Relaxed structures from a DFT study of a free-standing (110) film of 6 cation layers cut from tetragonal (P42/nmc) ZrO2; indexed on a 3.6 × 3.6 × 5.2 Å cell, with 1 H2O taken up on each face per 26 Å² cell

They can include metastable forms, forms that only their symmetry keeps from distorting, and reference structures, such as a clean host or a free molecule. Many lattices were held, and may come from another functional. Learned potentials proposed many of the starting structures, and made any amorphous part.

A film (4 H, 26 O and 12 Zr atoms), relaxed in r2SCAN+rVV10:
42
Lattice="5.0837 0 0 0 5.2038 0 0 0 30.4" pbc="T T F"
H 0.328 0.424 7.005
H 2.705 2.21 7.393
O 0.8 0.939 7.661
O 3.401 1.613 7.725
O 1.371 3.659 7.818
Zr 0.025 2.572 8.786
Zr 2.28 0.012 8.885
O 3.64 3.748 9.711
O 1.265 1.516 10.065
O 3.759 1.133 10.214
O 1.161 4.111 10.306
Zr 2.577 2.659 11.321
Zr 5.03 0.116 11.412
O 3.786 4.149 12.497
O 1.268 1.051 12.658
O 3.794 1.595 12.697
O 1.341 3.599 12.766
Zr 2.548 5.162 13.902
Zr 0.052 2.557 13.958
O 3.859 0.975 15.155
O 3.813 3.626 15.152
O 1.28 4.16 15.212
O 1.288 1.509 15.265
Zr 2.57 2.606 16.444
Zr 0.019 5.194 16.504
O 3.807 1.502 17.629
O 1.27 3.594 17.686
O 3.849 4.067 17.772
O 1.178 1.036 17.948
Zr 2.565 5.128 18.955
Zr 5.041 2.544 19.085
O 3.747 1.106 20.064
O 1.175 4.139 20.148
O 3.749 3.735 20.36
O 1.082 1.548 20.764
Zr 4.869 0.008 21.521
Zr 2.29 2.96 21.662
O 3.894 1.807 22.626
O 0.804 3.838 22.653
O 3.281 4.54 22.726
H 4.527 2.494 22.921
H 2.883 5.098 23.395

A film (4 H, 26 O and 12 Zr atoms), relaxed in r2SCAN+rVV10:
42
Lattice="5.0837 0 0 0 5.2038 0 0 0 30.4" pbc="T T F"
H 0.349 0.082 6.977
H 1.985 2.686 7.43
O 0.75 0.643 7.643
O 3.356 1.342 7.709
O 1.354 3.371 7.735
Zr 4.837 2.217 8.705
Zr 2.336 5.171 8.845
O 3.618 3.617 9.613
O 1.219 1.451 10.013
O 3.728 1.025 10.208
O 1.197 4.084 10.284
Zr 2.5 2.639 11.272
Zr 0.033 0.056 11.417
O 3.74 4.157 12.448
O 1.288 1.115 12.622
O 3.8 1.61 12.66
O 1.276 3.665 12.708
Zr 2.564 0 13.858
Zr 0.007 2.607 13.919
O 3.821 1.044 15.131
O 3.794 3.694 15.118
O 1.252 4.249 15.147
O 1.239 1.59 15.258
Zr 2.561 2.662 16.403
Zr 0.009 0.071 16.481
O 3.759 1.542 17.606
O 1.263 3.702 17.599
O 3.834 4.119 17.754
O 1.136 1.154 17.956
Zr 2.494 5.151 18.928
Zr 5.024 2.657 19.039
O 0.942 4.274 19.954
O 3.632 1.246 20.088
O 3.587 3.826 20.33
O 0.936 1.686 20.881
Zr 4.834 5.171 21.513
Zr 2.647 2.532 21.652
O 1.497 4.249 22.532
O 3.52 1.082 22.634
O 4.071 3.675 22.836
H 2.173 4.828 22.93
H 4.679 3.223 23.423

A film (4 H, 26 O and 12 Zr atoms), relaxed in r2SCAN+rVV10:
42
Lattice="5.0837 0 0 0 5.2038 0 0 0 30.5" pbc="T T F"
H 2.119 2.018 7.003
H 4.695 0.424 7.475
O 1.507 1.559 7.58
O 0.972 4.151 7.777
O 4.023 0.994 7.89
Zr 0.093 2.713 8.766
Zr 2.273 0.071 8.908
O 3.46 3.547 9.545
O 1.034 1.428 10.094
O 1.072 4.01 10.32
O 3.467 0.956 10.466
Zr 2.477 2.59 11.375
Zr 5.023 0.095 11.495
O 3.672 4.099 12.478
O 1.273 1.122 12.678
O 3.789 1.56 12.814
O 1.21 3.69 12.79
Zr 2.53 5.172 13.934
Zr 0.013 2.593 14.016
O 3.759 3.652 15.174
O 1.233 4.209 15.248
O 3.772 0.993 15.266
O 1.22 1.55 15.325
Zr 2.555 2.608 16.49
Zr 5.073 0.031 16.573
O 3.754 1.518 17.723
O 1.249 3.637 17.698
O 3.815 4.084 17.822
O 1.134 1.102 18.02
Zr 2.483 5.11 19.009
Zr 5.021 2.615 19.133
O 0.921 4.258 20.038
O 3.612 1.189 20.19
O 3.575 3.772 20.409
O 0.917 1.664 20.958
Zr 4.814 5.133 21.597
Zr 2.637 2.489 21.741
O 1.483 4.21 22.613
O 3.516 1.053 22.733
O 4.05 3.645 22.926
H 2.154 4.78 23.031
H 4.666 3.184 23.497

A film (4 H, 26 O and 12 Zr atoms), relaxed in r2SCAN+rVV10:
42
Lattice="5.0837 0 0 0 5.2038 0 0 0 30.8" pbc="T T F"
H 2.253 3.931 6.986
H 4.83 0.407 7.489
O 1.628 4.425 7.52
O 1.053 1.816 7.847
O 4.15 4.998 7.83
Zr 2.431 0.724 8.85
Zr 0.212 3.333 8.757
O 3.54 2.456 9.274
O 1.223 4.621 10.034
O 3.711 4.944 10.433
O 1.259 1.975 10.484
Zr 2.689 3.366 11.226
Zr 0.167 0.513 11.599
O 3.992 2.099 12.089
O 1.292 4.157 12.597
O 3.836 4.539 12.973
O 1.106 1.424 13.302
Zr 4.891 2.973 13.882
Zr 2.343 0.084 14.26
O 3.621 1.653 14.779
O 1.264 3.723 15.223
O 3.817 4.097 15.576
O 1.461 0.964 16.02
Zr 2.739 2.532 16.539
Zr 0.191 4.848 16.917
O 3.975 1.192 17.498
O 1.245 3.283 17.826
O 3.79 3.663 18.203
O 1.09 0.519 18.709
Zr 4.913 2.103 19.201
Zr 2.392 4.454 19.572
O 3.823 0.641 20.316
O 1.369 2.877 20.366
O 3.857 3.199 20.766
O 1.54 0.162 21.525
Zr 2.649 1.895 21.951
Zr 4.867 4.49 22.042
O 4.027 0.803 22.953
O 0.93 2.825 22.969
H 0.25 2.212 23.311
O 3.452 3.398 23.28
H 2.828 3.893 23.814
